Relaxed point defects in ZnTe4Be3 (P3m1)

Each is one defect in a periodic cell, named by the atoms that it adds and removes. Nearby atoms may have rearranged, and its site needn't be the most stable one. Unless it was free, the lattice is the bulk crystal's, which may come from another functional.

One interstitial H atom (Be21HTe28Zn7, charge +1), loosely relaxed in r2SCAN:
57
Lattice="-8.1362 -7.0462 0 -10.1703 3.5231 0 0 0 -13.4658" pbc="T T T"
Zn -12.196 -4.681 -13.46
Zn -14.169 -1.084 -13.46
Zn -8.257 -4.726 -13.397
Zn -6.119 -1.207 -13.438
Zn -2.042 -1.172 -13.448
Zn -8.197 2.028 -13.332
Te -12.186 -4.685 -10.853
Te -14.219 -1.156 -10.857
Te -10.152 -1.16 -10.867
Te -8.127 -4.683 -10.823
Te -6.088 -1.157 -10.844
Te -2.019 -1.164 -10.847
Te -8.119 2.365 -10.807
Be -16.247 -2.303 -10.055
Be -12.179 -2.329 -10.06
Be -4.05 -2.324 -10.052
Be -10.16 -5.86 -10.043
Be -8.122 -2.312 -10.049
Be -10.166 1.186 -10.041
Be -6.065 1.192 -10.041
Te -10.164 -5.852 -7.594
Te -16.257 -2.324 -7.603
Te -12.188 -2.329 -7.604
Te -8.126 -2.325 -7.598
Te -4.058 -2.323 -7.601
Te -10.16 1.192 -7.59
Te -6.091 1.197 -7.589
Be -12.196 -4.685 -6.791
Be -8.131 -4.686 -6.812
Be -14.219 -1.158 -6.813
Be -10.16 -1.169 -6.791
Be -6.094 -1.165 -6.796
Be -2.027 -1.165 -6.796
Be -8.128 2.361 -6.802
Te -8.133 -4.677 -4.353
Te -14.207 -1.145 -4.357
Te -12.192 -4.682 -4.328
Te -10.153 -1.163 -4.328
Te -6.093 -1.158 -4.334
Te -2.019 -1.159 -4.337
Te -8.124 2.371 -4.332
Be -16.251 -2.297 -3.64
Be -10.153 1.196 -3.561
Be -6.092 1.196 -3.554
Be -10.154 -5.854 -3.547
Be -12.188 -2.328 -3.539
Be -8.117 -2.334 -3.545
Be -4.054 -2.316 -3.547
Te -16.246 -2.191 -1.159
Te -10.194 -5.885 -1.092
Te -8.101 -2.406 -1.082
Te -12.207 -2.336 -1.085
Te -4.073 -2.29 -1.091
Te -10.209 1.16 -1.103
Te -6.083 1.16 -1.08
H -15.499 -3.762 -0.958
Zn -10.149 -1.211 -0.018

One interstitial H atom (Be21HTe28Zn7, charge -1), loosely relaxed in r2SCAN:
57
Lattice="-8.1362 -7.0462 0 -10.1703 3.5231 0 0 0 -13.4658" pbc="T T T"
Zn -8.153 2.339 -13.443
Te -12.203 -4.699 -10.896
Te -8.131 -4.703 -10.877
Te -14.228 -1.179 -10.897
Te -10.16 -1.184 -10.894
Te -6.094 -1.185 -10.901
Te -2.025 -1.172 -10.878
Te -8.118 2.339 -10.841
Be -10.166 -5.861 -10.087
Be -16.26 -2.34 -10.061
Be -12.191 -2.346 -10.081
Be -8.122 -2.348 -10.079
Be -4.056 -2.343 -10.092
Be -10.162 1.173 -10.067
Be -6.082 1.165 -10.082
Te -10.17 -5.864 -7.639
Te -12.186 -2.352 -7.632
Te -8.111 -2.356 -7.625
Te -16.243 -2.333 -7.606
Te -4.051 -2.34 -7.641
Te -10.172 1.162 -7.614
Te -6.09 1.161 -7.631
Be -8.136 2.339 -6.859
Be -12.21 -4.701 -6.812
Be -8.128 -4.719 -6.817
Be -14.178 -1.154 -6.757
Be -10.149 -1.229 -6.757
Be -6.083 -1.197 -6.798
Be -2.026 -1.17 -6.819
Te -12.259 -4.661 -4.366
Te -8.198 -4.701 -4.373
Te -10.12 -1.217 -4.354
Te -14.174 -1.145 -4.359
Te -2.078 -1.081 -4.378
Te -8.037 2.27 -4.437
Te -6.065 -1.212 -4.345
Be -10.264 -5.786 -3.608
Be -8.141 -2.364 -3.581
Be -4.006 -2.384 -3.592
Be -12.163 -2.281 -3.63
Be -6.067 1.132 -3.543
Be -17.088 -2.902 -3.225
Be -10.121 2.106 -3.24
H -10.065 3.433 -2.698
Te -10.193 -5.864 -1.121
Te -12.196 -2.36 -1.137
Te -8.103 -2.39 -1.113
Te -4.04 -2.332 -1.122
Te -6.123 1.17 -1.095
Te -16.246 -2.365 -1.029
Te -10.158 1.141 -1.025
Zn -12.218 -4.704 -0.059
Zn -10.15 -1.258 -0.064
Zn -14.184 -1.153 -0.068
Zn -6.087 -1.193 -0.065
Zn -8.14 -4.74 -0.036
Zn -2.015 -1.167 -0.037

One interstitial H atom (Be21HTe28Zn7, atomic moments summing to 0.7 μB), loosely relaxed in r2SCAN:
57
Lattice="-8.1362 -7.0462 0 -10.1703 3.5231 0 0 0 -13.4658" pbc="T T T"
Zn -8.137 2.371 -13.429
Te -12.195 -4.703 -10.888
Te -8.131 -4.704 -10.882
Te -14.229 -1.175 -10.887
Te -10.157 -1.183 -10.883
Te -6.093 -1.185 -10.893
Te -2.026 -1.173 -10.88
Te -8.118 2.34 -10.837
Be -10.161 -5.868 -10.082
Be -8.121 -2.353 -10.08
Be -16.262 -2.341 -10.067
Be -12.192 -2.349 -10.085
Be -4.055 -2.343 -10.087
Be -10.165 1.174 -10.068
Be -6.08 1.164 -10.085
Te -10.167 -5.863 -7.634
Te -8.116 -2.352 -7.628
Te -16.242 -2.334 -7.613
Te -12.182 -2.35 -7.637
Te -4.053 -2.342 -7.634
Te -10.164 1.161 -7.617
Te -6.085 1.162 -7.637
Be -8.126 2.341 -6.872
Be -12.206 -4.696 -6.823
Be -8.125 -4.712 -6.83
Be -14.182 -1.159 -6.782
Be -10.149 -1.22 -6.762
Be -6.087 -1.192 -6.81
Be -2.022 -1.172 -6.834
Te -12.262 -4.675 -4.371
Te -8.206 -4.711 -4.384
Te -14.164 -1.15 -4.37
Te -6.093 -1.222 -4.351
Te -2.09 -1.105 -4.388
Te -8.037 2.255 -4.445
Te -10.153 -1.2 -4.349
Be -10.275 -5.816 -3.606
Be -8.174 -2.382 -3.584
Be -4.039 -2.386 -3.577
Be -12.182 -2.328 -3.601
Be -6.075 1.112 -3.54
Be -17.095 -2.909 -3.243
Be -10.133 2.103 -3.239
H -10.074 3.432 -2.705
Te -10.19 -5.858 -1.126
Te -12.187 -2.357 -1.132
Te -8.099 -2.382 -1.123
Te -16.228 -2.348 -1.06
Te -4.038 -2.328 -1.116
Te -6.121 1.177 -1.099
Te -10.146 1.14 -1.034
Zn -12.203 -4.69 -0.033
Zn -8.124 -4.721 -0.028
Zn -10.13 -1.244 -0.034
Zn -6.078 -1.173 -0.039
Zn -1.995 -1.151 -0.022
Zn -14.168 -1.137 -0.038
